Relaxed crystal structures

LiB2F7 (C2/m), relaxed in r2SCAN:
{"group": "C2/m", "cell": {"a": 8.161, "b": 5.187, "c": 6.684, "beta": 121.75}, "sites": [["Li", "2a", 0, 0, 0], ["B", "4i", 0.4699, 0, 0.2523], ["F", "2d", 0, 0.5, 0.5], ["F", "4i", 0.2748, 0, 0.1005], ["F", "8j", 0.0569, 0.2797, 0.2417]]}

LiB2F7 (P-1), relaxed in r2SCAN:
{"group": "P-1", "cell": {"a": 4.767, "b": 4.923, "c": 6.643, "alpha": 113.53, "beta": 118.17, "gamma": 63.91}, "sites": [["Li", "1a", 0, 0, 0], ["B", "2i", 0.4962, 0.4339, 0.2518], ["F", "1h", 0.5, 0.5, 0.5], ["F", "2i", 0.2768, 0.2678, 0.1066], ["F", "2i", 0.8186, 0.2678, 0.2645], ["F", "2i", 0.3893, 0.7212, 0.2115]]}

LiBF4 (P31), relaxed in r2SCAN:
{"group": "P3_1", "cell": {"a": 7.948, "c": 4.908}, "sites": [["Li", "3a", 0.3841, 0.3895, 0.2], ["B", "3a", 0.3892, 0.0068, 0.0267], ["F", "3a", 0.3511, 0.159, 0.0622], ["F", "3a", 0.2319, 0.8522, 0.8947], ["F", "3a", 0.4169, 0.9448, 0.2809], ["F", "3a", 0.5564, 0.0703, 0.8668]]}

LiBF4 (R3), relaxed in r2SCAN:
{"group": "R3", "cell": {"a": 13.481, "c": 4.781}, "sites": [["Li", "9b", 0.1344, 0.2605, 0.16], ["B", "9b", 0.2438, 0.1248, 0.0196], ["F", "9b", 0.1426, 0.1272, 0.0609], ["F", "9b", 0.23, 0.0204, 0.1159], ["F", "9b", 0.3316, 0.2148, 0.1727], ["F", "9b", 0.2753, 0.1395, 0.7368]]}

LiAsF4 (C2), relaxed in r2SCAN:
{"group": "C2", "cell": {"a": 7.345, "b": 5.735, "c": 5.189, "beta": 120.99}, "sites": [["As", "2a", 0, 0, 0], ["Li", "2b", 0, 0.3864, 0.5], ["F", "4c", 0.1076, 0.2073, 0.8605], ["F", "4c", 0.2566, 0.0562, 0.3747]]}
